Relaxed structures from a DFT study of an O vacancy in amorphous Ga-Zn oxide (Ga:Zn = 1:5)

They can include metastable forms and reference structures, such as a clean host or a free molecule. Learned potentials proposed many of the starting structures, and made any amorphous part.

A periodic cell (Ga12O77Zn60, charge +2), relaxed in r2SCAN:
149
Lattice="12.428 0 0 0 12.428 0 0 0 12.428" pbc="T T T"
O 5.858 7.703 0.179
Zn 4.846 9.351 0.269
O 3.046 3.727 0.382
O 0.081 8.178 0.383
Zn 2.683 11.626 0.544
O 6.154 3.624 0.592
Zn 5.876 5.694 0.631
O 9.742 3.494 0.701
O 0.664 11.584 0.659
Zn 6.632 12.129 0.735
Zn 7.644 7.811 0.92
O 8.646 11.794 1.048
Zn 7.936 2.742 1.099
O 0.019 4.992 1.35
Ga 9.23 10.109 1.337
Zn 9.494 5.411 1.413
Zn 0.216 9.846 1.377
O 2.474 0.957 1.593
Zn 1.872 4.671 1.584
O 2.299 6.945 1.635
O 3.736 10.247 1.558
O 7.715 6.011 1.665
Zn 4.636 3.587 1.9
Zn 0.28 6.939 1.946
Zn 11.252 3.564 1.984
Zn 0.637 0.57 2.107
O 10.851 10.037 2.111
O 8.031 9.145 2.343
O 5.152 5.409 2.523
Zn 2.721 8.791 2.46
O 6.259 12.358 2.588
Zn 8.302 0.176 2.894
O 8.037 2.153 2.931
O 12.185 2.2 2.895
Zn 4.844 11.072 3.042
Zn 3.478 6.163 3.083
O 10.145 4.705 3.239
O 1.065 9.52 3.152
Zn 3.212 1.142 3.458
O 2.403 4.505 3.48
Zn 6.905 5.604 3.507
O 4.603 2.571 3.559
O 12.056 7.038 3.674
Ga 11.131 10.892 3.69
Zn 6.267 1.635 3.794
O 0.097 12.135 3.809
O 3.583 7.877 3.954
O 9.733 12.069 4.036
Zn 0.924 3.259 4.096
Ga 7.613 9.065 4.067
Zn 11.081 1.139 4.183
Zn 8.944 3.373 4.199
Zn 1.756 11.033 4.245
O 3.478 11.83 4.166
O 5.952 9.908 4.284
Ga 11.173 5.675 4.464
O 7.069 7.312 4.581
Zn 5.276 8.093 4.835
Zn 3.532 3.595 4.908
O 7.519 4.425 4.943
Zn 0.11 8.478 4.862
O 2.189 2.066 5.025
O 11.252 9.917 5.212
O 6.928 0.68 5.33
O 12.316 4.396 5.334
O 10.056 2.177 5.428
Zn 6.38 11.351 5.51
O 8.51 9.293 5.643
Zn 2.684 8.174 5.677
O 10.298 6.519 5.803
Zn 8.558 7.268 5.948
O 1.732 9.894 5.859
Zn 8.597 1.035 6.233
O 1.127 7.235 6.282
Ga 9.858 10.339 6.346
Zn 1.238 5.285 6.498
O 4.386 7.702 6.526
Zn 11.334 3.124 6.623
O 3.324 4.539 6.671
Zn 1.836 1.382 6.766
Zn 7.652 4.285 6.835
Zn 4.696 5.941 7.211
O 5.93 10.658 7.222
O 8.96 11.757 7.205
O 9.796 4.144 7.502
Ga 1.769 10.57 7.516
Zn 10.568 5.896 7.608
O 7.829 2.366 7.701
O 0.511 2.659 7.711
Zn 4.944 9.087 7.808
O 6.368 5.335 7.925
O 8.749 6.976 7.923
O 10.65 9.773 7.919
Zn 4.622 12.023 7.883
O 1.248 12.289 7.907
O 3.549 1.272 8.037
Zn 3.484 3.203 8.198
O 0.03 5.68 8.214
Zn 0.634 7.489 8.175
O 3.469 10.408 8.301
Zn 7.398 11.019 8.541
O 10.522 1.471 8.745
Ga 9.339 2.852 8.717
Zn 6.498 1.667 8.829
O 1.095 9.279 8.818
Ga 7.151 7.165 8.921
Zn 9.515 8.517 8.897
Zn 12.421 1.188 9.028
O 5.338 7.627 9.022
Zn 9.985 12.048 8.956
Zn 0.62 4.037 9.252
O 7.687 9.045 9.308
O 5.964 12.361 9.284
Ga 11.821 9.861 9.379
Zn 2.527 0.442 9.603
O 2.547 3.918 9.65
Zn 6.071 4.818 9.88
O 11.717 11.568 9.928
O 5.704 2.974 9.954
O 11.099 8.309 10.04
Zn 2.836 9.786 10.072
O 8.587 11.519 10.192
O 9.029 3.467 10.421
O 7.411 6.129 10.452
O 1.241 1.308 10.759
O 11.841 3.813 10.757
Zn 9.034 5.351 10.937
Zn 4.899 7.391 10.871
Zn 4.988 11.994 10.926
O 3.061 11.491 10.962
Zn 7.746 9.932 11.062
Ga 2.992 4.781 11.201
O 4.694 5.484 11.224
O 1.547 5.922 11.306
O 3.381 8.562 11.393
Ga 10.473 2.86 11.487
Zn 12.298 0.068 11.576
Zn 8.953 0.267 11.689
Ga 5.824 2.363 11.69
Zn 12.185 5.36 11.844
O 10.671 1.104 11.851
O 4.447 1.196 11.902
Zn 10.754 8.02 11.905
O 6.104 10.692 11.934
O 10.304 6.116 12.14
O 7.331 1.344 12.182
Zn 2.596 1.864 12.217
Zn 1.923 7.582 12.189
O 9.006 8.959 12.305

A periodic cell (Ga12O77Zn60, charge +2), relaxed in HSE06:
149
Lattice="12.428 0 0 0 12.428 0 0 0 12.428" pbc="T T T"
O 5.873 7.697 0.15
O 3.046 3.712 0.325
Zn 4.854 9.34 0.269
O 0.06 8.206 0.365
O 9.731 3.509 0.629
Zn 2.68 11.61 0.591
O 6.139 3.635 0.653
Zn 5.854 5.705 0.661
O 0.662 11.566 0.662
Zn 6.645 12.138 0.787
Zn 7.622 7.827 0.969
Zn 7.948 2.773 1.132
O 8.658 11.783 1.086
O 12.37 4.986 1.271
Zn 1.8 4.672 1.435
Zn 9.457 5.412 1.37
Zn 0.194 9.845 1.408
Ga 9.229 10.099 1.406
O 2.455 0.952 1.597
O 2.239 6.958 1.638
O 3.745 10.213 1.57
O 7.688 6.018 1.692
Zn 4.561 3.614 1.925
Zn 0.228 6.91 1.888
Zn 11.196 3.561 1.956
Zn 0.611 0.577 2.078
O 10.849 10.078 2.159
O 8.024 9.14 2.4
O 5.094 5.435 2.527
Zn 2.709 8.779 2.475
O 6.276 12.332 2.642
Zn 8.308 0.193 2.911
O 12.154 2.21 2.851
O 8.033 2.157 2.951
Zn 3.383 6.137 3.099
Zn 4.846 11.046 3.063
O 10.041 4.665 3.217
O 1.061 9.513 3.186
O 2.382 4.416 3.266
Zn 3.198 1.146 3.468
Zn 6.828 5.59 3.517
O 11.804 7.064 3.522
O 4.612 2.556 3.557
Ga 11.119 10.956 3.717
Zn 6.268 1.619 3.818
O 0.096 12.166 3.798
Zn 0.93 3.26 4.037
O 3.569 7.852 3.959
Ga 7.598 9.03 4.119
O 3.477 11.829 4.129
O 9.727 12.12 4.077
Zn 11.09 1.184 4.167
Zn 8.894 3.369 4.266
O 5.952 9.89 4.337
Zn 1.736 11.067 4.279
Ga 11.066 5.674 4.397
O 7.028 7.281 4.615
Zn 12.427 8.457 4.701
Zn 3.495 3.615 4.811
Zn 5.238 8.078 4.867
O 2.176 2.075 5.009
O 7.354 4.329 4.964
O 12.279 4.444 5.203
O 11.266 9.95 5.201
O 6.95 0.687 5.384
O 10.067 2.185 5.443
Zn 6.379 11.351 5.541
Zn 2.653 8.283 5.643
O 8.528 9.263 5.666
O 10.24 6.505 5.783
O 1.876 10.04 5.924
Zn 8.492 7.218 6.002
O 1.005 7.393 6.083
Zn 8.685 0.943 6.206
O 3.079 4.86 6.188
Zn 1.234 5.422 6.267
Ga 9.897 10.27 6.375
Zn 11.449 3.13 6.554
O 4.33 7.732 6.572
Zn 6.975 3.858 6.729
Zn 2.01 1.559 6.861
Zn 4.415 5.89 7.08
O 5.985 10.662 7.271
O 9.055 11.705 7.26
Zn 10.757 5.87 7.496
O 10.124 4.128 7.576
Ga 1.842 10.671 7.574
O 7.875 2.369 7.733
O 0.574 2.69 7.685
Zn 4.931 9.104 7.815
O 5.519 4.519 7.876
O 8.578 6.98 7.942
O 10.759 9.602 7.858
Zn 0.692 7.611 7.997
Zn 4.704 12.046 7.953
O 1.334 12.374 7.988
O 3.666 1.292 8.105
O 0.203 5.778 8.107
O 3.528 10.445 8.379
Zn 7.466 11.027 8.573
Ga 9.442 2.897 8.653
Zn 4.152 3.1 8.67
O 10.568 1.471 8.798
Zn 9.607 8.402 8.831
O 1.14 9.323 8.814
Zn 0.05 1.302 9.022
Zn 6.756 1.595 9.045
O 5.416 7.644 9.04
Zn 10.042 12.077 9.031
Zn 0.757 4.114 9.128
Ga 7.218 7.414 9.133
O 7.846 9.147 9.428
Ga 11.84 9.806 9.379
O 6.04 12.338 9.361
Zn 2.545 0.435 9.626
O 2.691 3.942 9.573
Zn 6.006 4.834 9.835
O 5.768 2.917 10.041
O 11.709 11.483 9.96
O 11.116 8.269 10.052
Zn 2.821 9.806 10.112
O 8.612 11.636 10.253
O 9.044 3.421 10.374
O 7.397 6.05 10.355
O 11.863 3.829 10.629
O 1.254 1.313 10.769
Zn 9.027 5.289 10.881
Zn 4.844 7.373 10.87
O 3.079 11.496 11.01
Zn 5.003 11.983 10.972
Ga 2.994 4.766 11.167
O 4.694 5.478 11.221
Zn 7.831 10.064 11.161
O 1.55 5.888 11.325
Ga 10.523 2.867 11.418
O 3.366 8.545 11.398
Zn 12.326 0.041 11.55
Zn 9.01 0.329 11.784
Ga 5.817 2.356 11.799
Zn 12.139 5.349 11.761
O 10.739 1.139 11.885
O 4.457 1.18 11.945
Zn 10.728 8.024 11.909
O 6.123 10.7 11.992
O 10.251 6.119 12.086
O 7.338 1.352 12.245
Zn 2.592 1.843 12.233
Zn 1.887 7.572 12.183
O 9.01 8.973 12.368

A periodic cell (Ga12O77Zn60), relaxed in r2SCAN:
149
Lattice="12.428 0 0 0 12.428 0 0 0 12.428" pbc="T T T"
O 7.287 1.149 0.011
Zn 2.715 1.802 0.127
O 5.809 7.723 0.107
Zn 4.7 9.434 0.05
O 0.077 8.171 0.365
O 3.06 3.737 0.46
O 9.678 3.518 0.635
Zn 5.844 5.701 0.565
O 6.159 3.539 0.693
Zn 2.671 11.527 0.708
O 0.657 11.713 0.657
Zn 9.326 5.424 0.949
Zn 7.549 7.91 0.883
Zn 6.623 11.919 1.066
Zn 7.953 2.654 1.188
Zn 0.223 9.923 1.155
O 12.278 5.028 1.339
O 8.64 11.778 1.44
Zn 1.722 4.717 1.477
Ga 9.307 10.073 1.459
O 7.67 6.024 1.557
O 2.16 6.886 1.645
O 3.64 10.01 1.615
O 2.585 0.841 1.805
Zn 4.58 3.622 1.919
Zn 11.121 3.559 2.018
Zn 0.135 6.974 1.973
O 10.968 10.058 2.139
Zn 0.645 0.583 2.174
O 8.195 8.972 2.4
O 5.098 5.452 2.454
Zn 2.577 8.686 2.535
Zn 5.016 11.041 2.635
O 12.086 2.153 2.905
O 8.184 2.071 2.985
Zn 3.382 6.077 3.061
O 1.047 9.794 3.053
Zn 8.412 0.122 3.335
O 2.331 4.397 3.319
O 10.041 4.657 3.318
Zn 6.86 5.598 3.399
Zn 3.416 1.137 3.569
O 4.677 2.671 3.639
Ga 11.733 10.531 3.741
O 12.013 6.982 3.752
O 0.268 12.136 3.939
O 3.393 7.725 4.014
Zn 6.501 2.278 4.103
Zn 0.891 3.193 4.062
Ga 7.579 9.017 4.08
O 5.926 9.845 4.108
O 3.913 11.81 4.17
Zn 11.175 0.889 4.336
Zn 9.038 3.32 4.296
Zn 2.086 11.047 4.262
O 9.89 11.715 4.404
Ga 11.114 5.574 4.477
O 6.97 7.255 4.457
Zn 5.146 8.121 4.73
O 7.249 4.099 4.809
O 7.028 0.535 4.888
O 2.213 2.007 4.944
Zn 3.425 3.659 4.851
Zn 5.697 11.532 5.177
O 12.302 4.363 5.324
O 10.068 2.031 5.41
Zn 11.912 7.983 5.438
O 11.389 9.781 5.363
O 8.578 9.175 5.621
Zn 2.513 8.044 5.738
O 2.201 9.952 5.829
O 10.348 6.602 5.876
Zn 8.461 7.164 5.921
Ga 9.795 10.552 6.045
Zn 8.478 1.005 6.202
O 2.942 4.567 6.453
O 0.946 7.299 6.544
O 4.344 7.818 6.495
Zn 11.391 3.028 6.564
Zn 1.16 5.306 6.605
Zn 1.973 1.487 6.77
Zn 7.121 4.325 6.77
O 5.683 10.847 6.977
O 8.712 11.732 7.126
O 7.245 6.363 7.189
O 9.952 4.099 7.344
Zn 5.146 6.357 7.371
Ga 1.921 10.641 7.446
O 1.144 12.271 7.426
O 7.741 2.43 7.527
O 0.497 2.558 7.732
Zn 10.653 5.824 7.721
Zn 4.821 9.236 7.74
O 5.447 4.546 7.926
O 10.626 10.21 7.942
O 3.642 1.515 8.018
Zn 3.734 3.621 7.952
Zn 4.557 12.193 7.98
Zn 7.251 10.887 8.169
O 0.115 5.604 8.376
O 10.376 1.358 8.493
Ga 9.328 2.859 8.514
Zn 0.512 7.5 8.541
O 3.509 10.581 8.458
Zn 12.297 0.85 8.554
Zn 6.612 1.602 8.836
O 9.406 6.845 8.819
O 1.204 9.405 8.75
Ga 7.389 7.292 8.858
O 5.479 7.742 8.922
Zn 9.768 8.721 8.851
Zn 9.795 11.982 8.899
O 7.848 9.164 9.109
O 6.092 12.274 9.245
Zn 0.66 3.851 9.271
Ga 11.993 10.147 9.252
O 2.683 3.703 9.652
Zn 6.044 4.743 9.844
Zn 2.977 1.638 9.873
O 11.961 11.825 9.865
O 11.454 8.523 9.965
O 6.334 2.911 10.127
Zn 2.802 9.87 10.145
O 9.203 3.589 10.198
O 7.295 6.126 10.311
Zn 9.165 5.574 10.372
O 8.867 11.523 10.467
O 11.976 3.689 10.833
Zn 4.983 7.344 10.754
Zn 7.835 10.002 10.986
Zn 5.127 11.954 10.964
O 1.556 1.371 11.08
Ga 3.013 4.678 11.207
O 4.697 5.419 11.202
O 3.336 8.364 11.213
O 1.567 5.804 11.336
Ga 10.446 2.893 11.408
O 3.44 11.124 11.427
Zn -0.001 0.332 11.532
O 4.388 1.366 11.454
Ga 5.952 2.281 11.769
Zn 12.15 5.334 11.792
Zn 10.785 8.092 11.765
O 10.695 1.172 11.911
O 10.32 6.17 11.864
O 6.25 10.628 11.928
Zn 9.027 0.219 11.995
Zn 1.937 7.512 12.184
O 9.083 9.015 12.322

A periodic cell (Ga12O77Zn60), relaxed in HSE06:
149
Lattice="12.428 0 0 0 12.428 0 0 0 12.428" pbc="T T T"
O 7.298 1.156 0.002
Zn 2.724 1.808 0.132
O 5.817 7.729 0.106
Zn 4.71 9.439 0.061
O 0.078 8.175 0.37
O 3.066 3.743 0.46
O 9.684 3.512 0.63
Zn 5.851 5.713 0.569
O 6.166 3.537 0.7
Zn 2.669 11.522 0.704
O 0.655 11.705 0.654
Zn 7.555 7.912 0.892
Zn 9.333 5.414 0.95
Zn 6.632 11.926 1.067
Zn 7.96 2.643 1.189
Zn 0.208 9.924 1.17
O 12.284 5.017 1.337
O 8.654 11.78 1.435
Zn 1.731 4.725 1.476
Ga 9.303 10.076 1.472
O 7.681 6.029 1.556
O 2.16 6.888 1.647
O 3.637 10.009 1.612
O 2.584 0.837 1.802
Zn 4.593 3.626 1.922
Zn 11.125 3.55 2.015
Zn 0.138 6.964 1.967
Zn 0.648 0.57 2.174
O 10.96 10.059 2.155
O 8.187 8.986 2.409
O 5.101 5.455 2.452
Zn 2.581 8.688 2.54
Zn 5.007 11.044 2.647
O 12.086 2.143 2.902
O 8.177 2.066 2.988
Zn 3.386 6.082 3.053
O 1.046 9.786 3.058
Zn 8.394 0.118 3.339
O 2.332 4.404 3.318
O 10.043 4.642 3.317
Zn 6.863 5.603 3.396
Zn 3.422 1.132 3.563
O 4.679 2.664 3.634
O 11.981 6.977 3.734
Ga 11.74 10.52 3.745
O 0.261 12.124 3.935
O 3.406 7.725 4.009
Zn 6.5 2.273 4.11
Zn 0.894 3.187 4.053
Ga 7.576 9.014 4.085
O 5.932 9.843 4.126
O 3.905 11.809 4.183
Zn 11.162 0.877 4.322
Zn 9.034 3.311 4.294
Zn 2.077 11.048 4.279
O 9.876 11.718 4.414
Ga 11.108 5.566 4.469
O 6.972 7.255 4.457
Zn 5.15 8.123 4.736
Zn 3.414 3.644 4.842
O 7.248 4.095 4.813
O 7.023 0.539 4.903
O 2.208 1.999 4.939
Zn 5.697 11.527 5.187
O 12.299 4.36 5.308
O 10.072 2.028 5.408
Zn 11.898 7.972 5.417
O 11.379 9.775 5.358
O 8.581 9.171 5.615
Zn 2.524 8.05 5.727
O 2.188 9.948 5.838
O 10.344 6.59 5.866
Zn 8.46 7.167 5.923
Ga 9.789 10.549 6.041
Zn 8.486 0.998 6.208
O 2.939 4.55 6.449
O 0.951 7.29 6.507
O 4.344 7.815 6.496
Zn 11.39 3.032 6.559
Zn 1.161 5.299 6.582
Zn 1.974 1.491 6.775
Zn 7.115 4.32 6.772
O 5.673 10.846 6.989
O 8.71 11.721 7.126
O 7.249 6.368 7.196
O 9.963 4.094 7.354
Zn 5.163 6.369 7.385
Ga 1.904 10.635 7.449
O 1.142 12.266 7.407
O 7.748 2.428 7.537
O 0.496 2.559 7.73
Zn 10.653 5.824 7.714
Zn 4.811 9.233 7.738
O 5.447 4.548 7.927
O 10.626 10.211 7.938
O 3.638 1.514 8.025
Zn 3.732 3.628 7.955
Zn 4.543 12.182 7.998
Zn 7.245 10.895 8.171
O 0.125 5.619 8.36
Zn 12.292 0.841 8.531
O 10.373 1.351 8.478
Ga 9.336 2.853 8.511
Zn 0.553 7.501 8.493
O 3.488 10.57 8.454
O 1.182 9.396 8.742
O 9.409 6.849 8.81
Zn 6.609 1.618 8.85
Ga 7.392 7.293 8.863
O 5.481 7.743 8.928
Zn 9.758 8.731 8.868
Zn 9.801 11.977 8.892
O 7.84 9.161 9.115
O 6.082 12.287 9.241
Zn 0.661 3.861 9.265
Ga 11.979 10.145 9.254
O 2.688 3.716 9.658
Zn 6.041 4.748 9.847
Zn 2.984 1.656 9.887
O 11.98 11.823 9.855
O 11.421 8.556 9.989
O 6.34 2.921 10.142
O 9.213 3.586 10.189
Zn 2.81 9.879 10.153
O 7.302 6.126 10.304
Zn 9.17 5.576 10.362
O 8.862 11.528 10.455
O 11.967 3.699 10.82
Zn 4.974 7.347 10.76
Zn 7.841 10.008 10.992
Zn 5.134 11.961 10.974
O 1.562 1.382 11.091
Ga 3.017 4.68 11.213
O 4.694 5.424 11.202
O 3.333 8.374 11.219
O 1.572 5.798 11.349
Ga 10.449 2.895 11.401
O 3.435 11.147 11.418
Zn 0.008 0.329 11.524
O 4.4 1.378 11.461
Ga 5.962 2.288 11.777
Zn 12.149 5.326 11.796
Zn 10.781 8.092 11.778
O 10.7 1.178 11.894
O 10.317 6.17 11.865
O 6.248 10.631 11.926
Zn 9.037 0.216 11.988
Zn 1.933 7.508 12.184
O 9.081 9.023 12.338

A periodic cell (Ga12O77Zn60), relaxed in r2SCAN:
149
Lattice="12.428 0 0 0 12.428 0 0 0 12.428" pbc="T T T"
O 8.974 8.884 0.011
Zn 2.93 1.648 0.052
Zn 4.732 9.454 0.064
O 5.79 7.725 0.181
O 3.168 3.594 0.363
O 0.128 8.127 0.456
O 9.78 3.471 0.583
Zn 5.868 5.693 0.572
O 0.641 11.572 0.575
O 6.252 3.625 0.677
Zn 2.694 11.469 0.705
Zn 6.593 12.165 0.772
Zn 7.501 7.878 1.035
O 8.716 11.767 1.119
Zn 8.034 2.769 1.187
Zn 9.425 5.397 1.225
O 12.423 4.932 1.335
Zn 1.888 4.67 1.358
Zn 0.21 9.847 1.361
Ga 9.244 10.066 1.424
O 7.695 6.025 1.627
O 2.526 0.759 1.748
O 2.258 6.896 1.677
O 3.826 10.105 1.691
Zn 4.674 3.552 1.916
Zn 0.619 0.505 2.048
Zn 11.181 3.56 1.963
Zn 0.251 6.83 1.96
O 10.878 10.078 2.19
O 5.113 5.394 2.459
Zn 2.772 8.693 2.509
O 8.033 9.17 2.463
O 6.32 12.306 2.671
O 12.173 2.153 2.753
Zn 8.335 0.148 2.911
O 8.083 2.122 2.989
Zn 3.445 6.086 3.098
O 1.114 9.521 3.135
Zn 4.916 10.985 3.098
O 2.412 4.399 3.24
O 10.008 4.643 3.187
Zn 6.847 5.565 3.416
Zn 3.303 1.05 3.523
O 11.666 7.062 3.511
O 4.686 2.521 3.584
Ga 11.13 10.933 3.779
O 0.132 12.123 3.817
Zn 6.343 1.59 3.889
Zn 0.919 3.28 3.919
O 3.531 7.747 4.045
Zn 11.196 1.204 4.156
Ga 7.632 8.993 4.188
O 9.756 12.137 4.151
Zn 8.874 3.364 4.308
Zn 1.818 11.022 4.318
O 3.595 11.764 4.285
Ga 11.007 5.64 4.422
O 6.94 7.27 4.442
O 6.007 9.894 4.433
Zn 0.118 8.448 4.54
O 2.142 2.04 4.819
Zn 3.489 3.588 4.758
O 7.413 4.451 4.931
Zn 5.218 8.086 4.883
O 12.245 4.375 5.139
O 11.305 9.838 5.205
O 7.127 0.639 5.407
O 10.119 2.183 5.407
Zn 6.348 11.391 5.586
O 8.61 8.955 5.736
Zn 2.619 8.113 5.78
O 10.15 6.246 5.936
Zn 8.347 6.887 5.877
O 0.915 7.241 5.935
O 1.876 9.889 5.898
Zn 8.976 0.619 6.032
O 2.954 4.545 6.318
Zn 1.183 5.295 6.334
Ga 9.992 9.904 6.476
Zn 1.97 1.515 6.615
Zn 11.354 3.23 6.567
O 4.346 7.928 6.629
Zn 6.978 4.37 6.805
O 7.161 6.408 7.305
O 9.234 11.418 7.265
O 6.029 10.791 7.352
O 1.164 12.337 7.352
Zn 5.092 6.433 7.502
Zn 12.22 7.531 7.465
Ga 1.917 10.691 7.498
O 0.51 2.629 7.636
O 7.767 2.795 7.693
Zn 10.409 5.338 7.687
O 11.069 9.089 7.838
O 3.572 1.551 7.913
Zn 3.674 3.654 7.889
Zn 4.95 9.284 7.92
O 5.335 4.612 7.981
O 0.006 5.653 7.994
Zn 4.648 12.268 8.04
Zn 12.211 0.895 8.278
O 10.319 1.451 8.284
Ga 9.481 3.129 8.368
O 3.564 10.668 8.395
Zn 7.49 11.012 8.603
Zn 6.681 1.849 8.879
O 9.474 6.542 8.931
O 1.264 9.549 8.882
Ga 7.387 7.209 8.983
Zn 0.566 4.059 9.094
O 5.493 7.761 9.059
Zn 9.903 12.209 9.083
O 6.075 0.11 9.343
Zn 9.836 8.364 9.304
O 7.977 8.986 9.31
Ga 12.008 10.02 9.334
Zn 2.56 1.682 9.53
O 2.552 3.746 9.562
O 11.818 11.816 9.596
Zn 5.965 4.719 9.896
Zn 2.772 9.882 10.14
O 5.689 2.865 10.157
O 9.122 3.477 10.196
O 8.608 11.502 10.25
O 7.266 6.019 10.415
O 11.072 9.1 10.543
Zn 9.129 5.442 10.56
O 11.929 3.741 10.683
Zn 4.913 7.348 10.843
Zn 5.091 11.989 10.924
O 1.682 1.206 11.056
Zn 7.841 9.867 11.115
Ga 3.011 4.603 11.157
O 4.631 5.451 11.225
Ga 10.457 2.856 11.323
O 3.325 8.419 11.29
Zn 0.058 0.187 11.39
O 3.457 11.12 11.405
O 1.587 5.717 11.486
O 10.754 1.084 11.612
Zn 9.05 0.218 11.8
Ga 5.996 2.303 11.833
Zn 12.142 5.268 11.82
O 10.319 6.111 12.022
O 6.258 10.664 11.96
Zn 10.778 8.011 12.072
Zn 1.943 7.489 12.195
O 4.801 0.996 12.292
O 7.532 1.352 12.289

A periodic cell (Ga12O77Zn60), relaxed in HSE06:
149
Lattice="12.428 0 0 0 12.428 0 0 0 12.428" pbc="T T T"
O 8.975 8.896 0.006
Zn 2.922 1.663 0.059
Zn 4.726 9.449 0.059
O 5.791 7.731 0.172
O 3.153 3.607 0.365
O 0.118 8.129 0.471
O 9.782 3.464 0.578
Zn 5.87 5.691 0.57
O 0.634 11.565 0.582
O 6.248 3.61 0.682
Zn 2.686 11.465 0.68
Zn 6.599 12.161 0.767
Zn 7.503 7.874 1.029
O 8.716 11.762 1.114
Zn 8.035 2.758 1.18
Zn 9.428 5.387 1.23
O 12.42 4.937 1.338
Zn 1.881 4.673 1.374
Zn 0.193 9.847 1.381
Ga 9.238 10.065 1.423
O 7.696 6.023 1.617
O 2.526 0.752 1.741
O 2.254 6.891 1.67
O 3.817 10.101 1.675
Zn 4.679 3.552 1.926
Zn 11.187 3.552 1.953
Zn 0.248 6.836 1.974
Zn 0.625 0.507 2.053
O 10.862 10.077 2.201
O 5.113 5.394 2.447
Zn 2.763 8.692 2.503
O 8.039 9.163 2.459
O 6.318 12.305 2.663
O 12.18 2.16 2.762
Zn 8.33 0.151 2.903
O 8.086 2.119 2.984
Zn 3.448 6.088 3.079
O 1.107 9.501 3.143
Zn 4.914 10.983 3.084
O 10.017 4.633 3.175
O 2.409 4.406 3.251
Zn 6.844 5.562 3.411
Zn 3.299 1.051 3.521
O 4.679 2.517 3.588
O 11.7 7.041 3.553
Ga 11.127 10.934 3.782
O 0.126 12.117 3.806
Zn 6.347 1.598 3.887
Zn 0.919 3.285 3.942
O 3.56 7.75 4.018
Zn 11.188 1.203 4.144
O 9.757 12.139 4.14
Ga 7.645 8.988 4.181
Zn 8.869 3.368 4.308
Zn 1.814 11.018 4.297
O 3.593 11.759 4.265
Ga 11 5.621 4.424
O 6.952 7.27 4.432
O 6.028 9.897 4.42
Zn 0.106 8.442 4.594
O 2.136 2.029 4.828
Zn 3.472 3.579 4.765
O 7.36 4.402 4.908
Zn 5.236 8.095 4.866
O 12.252 4.384 5.164
O 11.304 9.855 5.212
O 7.12 0.634 5.403
O 10.125 2.183 5.406
Zn 6.336 11.389 5.587
Zn 2.656 8.124 5.734
O 8.626 8.957 5.722
O 10.073 6.147 5.901
Zn 8.333 6.899 5.883
O 1.895 9.891 5.877
Zn 8.972 0.617 6.008
O 0.955 7.285 6
O 2.932 4.542 6.322
Zn 1.168 5.336 6.355
Ga 9.998 9.902 6.485
Zn 1.959 1.508 6.63
Zn 11.351 3.237 6.582
O 4.368 7.923 6.608
Zn 6.981 4.362 6.798
O 7.155 6.407 7.309
O 9.22 11.417 7.255
O 5.99 10.8 7.351
O 1.141 12.313 7.353
Zn 5.105 6.435 7.507
Ga 1.891 10.673 7.474
O 0.522 2.628 7.659
O 7.786 2.81 7.711
Zn 10.484 5.435 7.696
Zn 0.145 7.695 7.704
O 11.069 9.123 7.848
O 3.555 1.539 7.919
Zn 3.661 3.664 7.887
Zn 4.942 9.274 7.903
O 5.329 4.607 7.974
O 0.063 5.739 8.065
Zn 4.617 12.252 8.054
Zn 12.206 0.9 8.282
O 10.325 1.452 8.299
Ga 9.504 3.142 8.368
O 3.515 10.636 8.395
Zn 7.477 11.012 8.59
O 1.202 9.42 8.79
Zn 6.685 1.851 8.883
O 9.448 6.555 8.936
Ga 7.39 7.207 8.984
Zn 0.567 4.087 9.105
O 5.49 7.764 9.057
Zn 9.905 12.201 9.065
O 6.057 0.108 9.331
Zn 9.835 8.374 9.271
O 7.968 8.99 9.303
Ga 11.986 10.027 9.332
Zn 2.543 1.716 9.538
O 2.559 3.758 9.572
O 11.833 11.807 9.607
Zn 5.953 4.718 9.887
Zn 2.784 9.835 10.108
O 5.713 2.864 10.166
O 9.146 3.492 10.189
O 8.61 11.508 10.239
O 7.253 6.021 10.411
O 11.102 9.05 10.525
Zn 9.119 5.45 10.558
O 11.94 3.734 10.696
Zn 4.915 7.336 10.841
Zn 5.079 11.984 10.929
O 1.68 1.207 11.063
Zn 7.842 9.877 11.107
Ga 3.003 4.613 11.166
O 4.626 5.445 11.226
Ga 10.462 2.859 11.319
O 3.311 8.4 11.276
Zn 0.057 0.195 11.406
O 3.431 11.107 11.371
O 1.577 5.722 11.463
O 10.749 1.089 11.608
Zn 9.05 0.218 11.797
Ga 5.992 2.297 11.837
Zn 12.135 5.264 11.828
O 10.312 6.109 12.026
O 6.249 10.664 11.953
Zn 10.773 8.007 12.072
Zn 1.922 7.479 12.194
O 4.789 0.999 12.275
O 7.525 1.344 12.286
